Relaxed structures from a DFT study of CN adsorbed on hydroxylated α-Al2O3(0001), with 15.3 bridging OH per nm²

They can include metastable forms and reference structures, such as a clean host or a free molecule. Learned potentials proposed many of the starting structures, and made any amorphous part.

The free adsorbate (CN, net moment 1 μB), relaxed in r2SCAN+rVV10:
2
CN
C 0.569 0.117 -0.028
N -0.569 -0.117 0.028

A slab (Al49CH21NO84, net moment 1 μB), relaxed in r2SCAN+rVV10 with the first 35 atoms held:
156
Lattice="12.5758 0 0 -6.2879 10.891 0 0 0 24" pbc="T T F"
Al 0.001 0 5
Al 8.085 1.556 5
Al 3.594 3.112 5
Al -0.897 4.668 5
Al 7.187 6.224 5
Al 2.696 7.78 5
Al -1.796 9.335 5
O 11.002 0.59 5.137
O 1.299 1.069 5.137
O 3.871 1.453 5.137
O 6.511 2.146 5.137
O 9.383 2.625 5.137
O -0.621 3.009 5.137
O 2.019 3.702 5.137
O 4.892 4.181 5.137
O 7.464 4.565 5.137
O -2.472 5.258 5.137
O 0.401 5.737 5.137
O 2.972 6.121 5.137
O 5.612 6.814 5.137
O -4.091 7.293 5.137
O -1.519 7.677 5.137
O 1.121 8.369 5.137
O 3.994 8.848 5.137
O 6.565 9.233 5.137
O -3.37 9.925 5.137
O -0.498 10.404 5.137
O 2.074 10.789 5.137
Al 5.391 1.038 6.002
Al 0.899 2.594 6.002
Al 8.984 4.149 6.002
Al 4.492 5.705 6.002
Al 0.001 7.261 6.002
Al -4.49 8.817 6.002
Al 3.594 10.373 6.002
Al 2.696 0.519 6.282
Al 10.782 2.075 6.28
Al 6.287 3.632 6.28
Al 1.797 5.187 6.281
Al -2.694 6.743 6.282
Al 5.391 8.299 6.281
Al 0.898 9.852 6.281
O 4.277 0.066 7.282
O 6.789 0.561 7.28
O 9.599 0.934 7.279
O -0.216 1.62 7.281
O 2.297 2.114 7.276
O 5.109 2.489 7.282
O 7.869 3.177 7.28
O 10.381 3.67 7.28
O 0.614 4.044 7.278
O 3.375 4.734 7.276
O 5.892 5.227 7.277
O 8.698 5.599 7.281
O -1.115 6.288 7.281
O 1.398 6.783 7.277
O 4.207 7.157 7.278
O 6.971 7.845 7.28
O -3.092 8.337 7.279
O -0.283 8.713 7.279
O 2.479 9.401 7.28
O 4.993 9.895 7.278
O -4.773 10.268 7.279
Al 8.088 1.556 8.137
Al 3.59 3.111 8.15
Al -0.895 4.666 8.152
Al 7.186 6.226 8.154
Al 2.693 7.778 8.153
Al -1.795 9.334 8.154
Al -6.283 10.889 8.154
Al 5.387 1.039 8.616
Al 0.896 2.592 8.613
Al 8.984 4.152 8.607
Al 4.485 5.713 8.607
Al -0.003 7.261 8.613
Al -4.492 8.815 8.615
Al 3.598 10.367 8.61
O 4.693 4.077 9.447
O 8.359 0.113 9.456
O 11.187 0.477 9.467
O 1.114 0.962 9.467
O 3.87 1.677 9.463
O 6.706 2.044 9.48
O 9.198 2.518 9.472
O -0.624 3.232 9.464
O 2.202 3.586 9.466
O 7.462 4.775 9.469
O -2.288 5.144 9.468
O 0.214 5.629 9.465
O 2.968 6.345 9.46
O 5.8 6.7 9.461
O 8.299 7.181 9.468
O -1.52 7.901 9.466
O 1.304 8.256 9.468
O 3.808 8.741 9.465
O 6.565 9.454 9.464
O -3.185 9.812 9.468
O -0.68 10.301 9.469
Al 2.698 0.517 10.394
Al 10.795 2.07 10.393
Al 6.248 3.65 10.357
Al 1.8 5.182 10.389
Al -2.691 6.741 10.395
Al 5.394 8.293 10.391
Al 0.896 9.842 10.396
Al 12.558 0.017 10.727
Al 8.088 1.529 10.689
Al 3.573 3.127 10.729
Al -0.916 4.689 10.723
Al 7.167 6.239 10.734
Al 2.675 7.796 10.725
Al -1.819 9.355 10.728
O 6.946 0.463 11.607
O 9.613 1.096 11.565
O -0.42 1.542 11.626
O 2.451 1.999 11.613
O 5.134 2.673 11.555
O 7.765 3.126 11.602
O 10.519 3.56 11.601
H 8.54 3.736 11.61
O 0.621 4.207 11.566
O 3.17 4.653 11.616
O 6.033 5.103 11.572
H 3.923 5.268 11.642
O 8.712 5.756 11.566
O -1.319 6.208 11.627
O 1.545 6.665 11.605
O 4.216 7.32 11.564
O 6.763 7.761 11.628
O -2.947 8.222 11.607
O -0.277 8.886 11.573
O 2.27 9.319 11.624
O 5.139 9.778 11.606
O -4.766 10.433 11.569
O -2.218 10.877 11.627
H 4.819 0.605 11.657
H 0.333 2.157 11.655
H -0.565 6.82 11.655
H 7.515 8.375 11.657
H 3.027 9.928 11.655
H 1.919 6.388 12.445
H 5.508 9.501 12.447
H 7.294 0.204 12.463
H 9.757 1.326 12.482
H 2.827 1.731 12.456
H 5.299 2.896 12.479
H -1.712 3.298 12.458
H 0.797 4.44 12.477
H 6.22 4.863 12.487
H 8.861 5.967 12.488
H 4.393 7.54 12.478
H -2.584 7.946 12.451
H -0.109 9.123 12.485
H -4.594 10.674 12.479
C 7.475 3.052 13.499
N 6.539 3.468 14.071

A slab (Al49CH21NO84, net moment 1 μB), relaxed in r2SCAN+rVV10 with the first 35 atoms held:
156
Lattice="12.5758 0 0 -6.2879 10.891 0 0 0 24" pbc="T T F"
Al 0.001 0 5
Al 8.085 1.556 5
Al 3.594 3.112 5
Al -0.897 4.668 5
Al 7.187 6.224 5
Al 2.696 7.78 5
Al -1.796 9.335 5
O 11.002 0.59 5.137
O 1.299 1.069 5.137
O 3.871 1.453 5.137
O 6.511 2.146 5.137
O 9.383 2.625 5.137
O -0.621 3.009 5.137
O 2.019 3.702 5.137
O 4.892 4.181 5.137
O 7.464 4.565 5.137
O -2.472 5.258 5.137
O 0.401 5.737 5.137
O 2.972 6.121 5.137
O 5.612 6.814 5.137
O -4.091 7.293 5.137
O -1.519 7.677 5.137
O 1.121 8.369 5.137
O 3.994 8.848 5.137
O 6.565 9.233 5.137
O -3.37 9.925 5.137
O -0.498 10.404 5.137
O 2.074 10.789 5.137
Al 5.391 1.038 6.002
Al 0.899 2.594 6.002
Al 8.984 4.149 6.002
Al 4.492 5.705 6.002
Al 0.001 7.261 6.002
Al -4.49 8.817 6.002
Al 3.594 10.373 6.002
Al 2.697 0.52 6.284
Al 10.779 2.073 6.278
Al 6.287 3.631 6.281
Al 1.801 5.188 6.281
Al -2.696 6.746 6.28
Al 5.391 8.297 6.281
Al 0.898 9.854 6.28
O 4.275 0.066 7.281
O 6.789 0.558 7.275
O 9.598 0.932 7.275
O -0.221 1.625 7.292
O 2.293 2.116 7.281
O 5.105 2.487 7.278
O 7.871 3.178 7.274
O 10.383 3.673 7.279
O 0.608 4.043 7.285
O 3.374 4.731 7.277
O 5.893 5.225 7.275
O 8.703 5.601 7.282
O -1.116 6.292 7.282
O 1.399 6.783 7.277
O 4.21 7.155 7.274
O 6.975 7.846 7.281
O -3.09 8.339 7.28
O -0.282 8.713 7.279
O 2.48 9.397 7.28
O 4.994 9.892 7.275
O -4.773 10.27 7.28
Al 8.082 1.554 8.138
Al -0.902 4.673 8.134
Al 3.594 3.111 8.158
Al 7.185 6.224 8.158
Al 2.702 7.771 8.154
Al -1.795 9.34 8.155
Al -6.282 10.882 8.154
Al 5.387 1.042 8.619
Al 0.895 2.595 8.616
Al 8.972 4.156 8.604
Al 4.497 5.704 8.613
Al 0.007 7.277 8.607
Al -4.491 8.815 8.619
Al 3.585 10.354 8.603
O 8.361 0.118 9.454
O 11.181 0.462 9.454
O 1.101 0.97 9.476
O 3.864 1.675 9.467
O 6.703 2.044 9.459
O 9.204 2.526 9.451
O -0.648 3.248 9.495
O 2.195 3.589 9.471
O 4.696 4.069 9.455
O 7.465 4.78 9.46
O -2.287 5.151 9.487
O 0.234 5.636 9.452
O 2.977 6.344 9.456
O 5.807 6.702 9.454
O 8.307 7.181 9.475
O -1.515 7.907 9.463
O 1.311 8.257 9.47
O 3.815 8.736 9.464
O 6.569 9.46 9.468
O -3.188 9.816 9.473
O -0.68 10.3 9.468
Al 10.764 2.025 10.317
Al 2.692 0.522 10.403
Al 6.264 3.636 10.407
Al 1.832 5.188 10.389
Al -2.688 6.772 10.386
Al 5.409 8.292 10.395
Al 0.905 9.844 10.405
Al 12.548 0.038 10.74
Al 8.057 1.551 10.698
Al 3.578 3.123 10.739
Al -0.854 4.75 10.683
Al 7.159 6.203 10.734
Al 2.69 7.8 10.729
Al -1.813 9.371 10.73
O 9.608 1.153 11.55
O 6.932 0.434 11.586
O -0.478 1.61 11.592
O 2.431 2.006 11.607
H 0.283 2.216 11.622
O 5.106 2.66 11.586
O 7.693 3.074 11.587
O 0.606 4.209 11.578
H 9.545 4.292 11.635
O 3.171 4.652 11.62
O 6.033 5.097 11.584
O 8.744 5.726 11.583
O -1.301 6.232 11.611
O 1.558 6.662 11.601
O 4.233 7.325 11.554
O 6.783 7.745 11.621
O -2.95 8.228 11.604
H 7.533 8.361 11.649
O -0.28 8.872 11.577
O 2.276 9.315 11.625
O 5.14 9.788 11.602
O -4.783 10.458 11.583
O -2.226 10.882 11.631
H 4.798 0.626 11.674
O 10.4 3.731 11.663
H 3.95 5.237 11.66
H -0.569 6.873 11.659
H 3.028 9.928 11.674
H 1.93 6.394 12.445
H 7.234 0.263 12.482
H 9.641 1.429 12.472
H 2.794 1.755 12.46
H 5.329 2.925 12.491
H 0.779 4.464 12.484
H 6.293 4.793 12.501
H 8.764 5.987 12.508
H 4.447 7.45 12.477
H -2.596 7.964 12.456
H -0.103 9.133 12.481
H 5.469 9.521 12.463
H -4.594 10.673 12.495
H 10.519 3.443 12.58
C 7.69 3.13 12.994
N 6.952 3.771 13.721
